Relaxed structures from a DFT study of these cases:
- H2O adsorbed on a full inhibitor layer of methoxytrimethylsilane (bound by SiMe3(OMe) → SiC4H11O* + ½ H2; 2.5 per nm²) on bare Ru(0001)
- the reaction C4H11OSi* + H2O → SiMe3(OMe) + OH* at a full inhibitor layer of methoxytrimethylsilane (bound by SiMe3(OMe) → SiC4H11O* + ½ H2; 2.5 per nm²) on bare Ru(0001)

They can include metastable forms and reference structures, such as a clean host or a free molecule. Learned potentials proposed many of the starting structures, and made any amorphous part.

A slab (C12H34O4Ru100Si3), relaxed in r2SCAN+rVV10 with the first 50 atoms held:
153
Lattice="13.485 0 0 -6.7425 11.6784 0 0 0 27.5" pbc="T T F"
Ru 0 1.557 6
Ru 2.697 1.557 6
Ru 5.394 1.557 6
Ru 8.091 1.557 6
Ru 10.788 1.557 6
Ru -1.348 3.893 6
Ru 1.348 3.893 6
Ru 4.045 3.893 6
Ru 6.742 3.893 6
Ru 9.44 3.893 6
Ru -2.697 6.228 6
Ru 0 6.228 6
Ru 2.697 6.228 6
Ru 5.394 6.228 6
Ru 8.091 6.228 6
Ru -4.045 8.564 6
Ru -1.348 8.564 6
Ru 1.348 8.564 6
Ru 4.045 8.564 6
Ru 6.742 8.564 6
Ru -5.394 10.9 6
Ru -2.697 10.9 6
Ru 0 10.9 6
Ru 2.697 10.9 6
Ru 5.394 10.9 6
Ru 1.348 0.779 8.126
Ru 4.045 0.779 8.126
Ru 6.742 0.779 8.126
Ru 9.44 0.779 8.126
Ru 12.136 0.779 8.126
Ru 0 3.114 8.126
Ru 2.697 3.114 8.126
Ru 5.394 3.114 8.126
Ru 8.091 3.114 8.126
Ru 10.788 3.114 8.126
Ru -1.348 5.45 8.126
Ru 1.348 5.45 8.126
Ru 4.045 5.45 8.126
Ru 6.742 5.45 8.126
Ru 9.44 5.45 8.126
Ru -2.697 7.786 8.126
Ru 0 7.786 8.126
Ru 2.697 7.786 8.126
Ru 5.394 7.786 8.126
Ru 8.091 7.786 8.126
Ru -4.045 10.121 8.126
Ru -1.348 10.121 8.126
Ru 1.348 10.121 8.126
Ru 4.045 10.121 8.126
Ru 6.742 10.121 8.126
Ru 8.063 1.544 10.21
Ru 5.393 1.56 10.241
Ru 4.045 3.883 10.246
Ru 6.744 3.892 10.246
Ru -2.7 6.23 10.23
Ru -0.009 6.235 10.248
Ru 2.694 6.24 10.246
Ru 5.408 6.225 10.249
Ru 8.103 6.228 10.208
Ru 6.74 8.564 10.249
Ru -5.39 10.896 10.228
Ru 0.01 10.905 10.238
Ru 10.782 1.55 10.265
Ru 0 1.55 10.261
Ru 2.706 1.554 10.268
Ru -1.358 3.899 10.256
Ru 1.353 3.888 10.258
Ru 9.444 3.888 10.253
Ru -4.033 8.573 10.254
Ru -1.348 8.559 10.264
Ru 1.347 8.555 10.263
Ru 4.039 8.564 10.259
Ru -2.693 10.888 10.258
Ru 2.697 10.91 10.263
Ru 5.387 10.898 10.25
Ru 4.06 0.738 12.339
Ru 1.361 0.803 12.271
Ru 12.174 0.76 12.328
Ru -0.006 3.121 12.3
Ru 2.666 3.08 12.312
Ru 8.106 3.106 12.323
Ru 10.781 3.139 12.309
Ru -1.32 5.428 12.337
Ru 1.334 5.441 12.285
Ru 6.711 5.442 12.35
Ru 9.437 5.444 12.284
Ru 4.066 5.486 12.318
Ru 8.091 7.708 12.26
Ru -2.714 7.758 12.293
Ru 2.72 7.818 12.298
Ru 5.38 7.813 12.296
Ru -4.082 10.082 12.333
Ru -1.34 10.117 12.279
Ru 1.363 10.098 12.295
Ru 4.044 10.082 12.299
Ru 6.783 10.086 12.317
Ru 6.73 0.759 12.359
Ru -0.015 7.822 12.355
Ru 9.478 0.755 12.495
Ru 5.328 3.155 12.52
C 8.024 1.474 13.76
C 5.486 4.763 13.846
O -5.417 10.047 14.025
H 8.097 2.654 14.051
C -0.091 4.951 14.067
H 4.461 5.293 14.12
H 1.041 5.173 14.173
O 12.106 0.512 14.488
O 4.342 0.719 14.526
H -0.17 3.93 14.5
H 8.038 9.19 14.473
O -0.056 7.662 14.614
Si 10.43 0.856 14.658
Si 4.671 2.405 14.665
H 2.198 3.026 14.692
H 7.777 1.126 14.769
H 5.956 4.798 14.834
H 10.772 3.353 14.878
H -3.032 6.644 14.98
H 0.903 9.424 15.041
H -0.872 9.492 15.146
H 0.517 0.197 15.151
H -3.023 10.578 15.22
Si -0.604 6.229 15.328
C -0.352 0.796 15.426
H -0.091 1.859 15.411
C 3.058 3.101 15.378
C 0.01 8.88 15.359
H 2.582 0.219 15.517
C 10.454 2.532 15.538
C -3.103 11.631 15.497
H 3.17 4.153 15.649
H 3.334 10.255 15.575
C -2.389 6.378 15.824
H 9.467 2.804 15.92
H 6.83 2.97 15.865
C 3.135 11.267 15.938
C 5.887 2.485 16.121
H -2.754 5.431 16.231
H 2.066 11.343 16.151
H 2.781 2.548 16.283
H 12.803 0.512 16.43
H 11.144 2.506 16.389
H 0.075 8.67 16.431
H 4.086 0.119 16.483
H 6.119 1.478 16.478
H -2.497 7.138 16.604
H 1.488 6.086 16.653
C 0.423 5.974 16.873
H 3.67 11.408 16.883
H 5.447 3.039 16.955
H 0.269 4.957 17.246
H 0.166 6.657 17.685
